Computed properties of SrCaAsN (Cmcm)

This crystal was modelled from SrCaAuN (Cmcm; itself a constructed crystal) by replacing Au by As.

r2SCAN: meta-GGA DFT, gave the structure
PBEsol: plane-wave DFT, relaxed for itself
SevenNet-l3i5: machine-learned potential, relaxed for itself

Computing times, on virtual CPUs of a shared AMD EPYC server
Method | k-points | One run
r2SCAN | 10×8×10 | 2.3 min on 1 CPU
PBEsol | 10×8×10 | 80 s on 1 CPU
HSE06 | 6×5×6 | 48 s on 4 CPUs
HISS+SOC | 6×5×6 | 1.8 min on 16 CPUs
SevenNet-l3i5 | n/a | under 1 s on 1 CPU
One run is the wall time to compute the 8-atom cell from scratch, at fixed geometry with those k-points, plus any analysis of its bands, orbitals and charges, which differs between methods.

A machine-learned potential finds that this structure, once disturbed, distorts and gains at least 19 meV per atom. The density of states is a broadened average over interpolated bands, and can be 20% or more from the value at the Fermi level itself.

Formation energy (eV/atom): r2SCAN gives −0.901, PBEsol gives −0.811, SevenNet-l3i5 gives −0.761
Volume per atom (Å³): r2SCAN gives 21.76, PBEsol gives 21.11, SevenNet-l3i5 gives 22.16
Density of states at E_F (states/eV per atom): r2SCAN gives 0.36, PBEsol gives 0.37

It has no band gap in r2SCAN, and the states at the Fermi level are mainly N p and As p.

At 0 K, SevenNet-l3i5 finds it unstable, with imaginary vibration at the zone centre (down to 67i cm⁻¹).

The crystal is orthorhombic (Cmcm). Its primitive cell in POSCAR format:
SrCaAsN
1.0
3.8997 0 0
0 0 4.688
1.9499 -9.5238 0
N Ca Sr As
2 2 2 2
Direct
0.6967 0.75 0.6065
0.3033 0.25 0.3935
0.2794 0.75 0.4411
0.7206 0.25 0.5589
0.1045 0.75 0.791
0.8955 0.25 0.209
0.4677 0.75 0.0647
0.5323 0.25 0.9353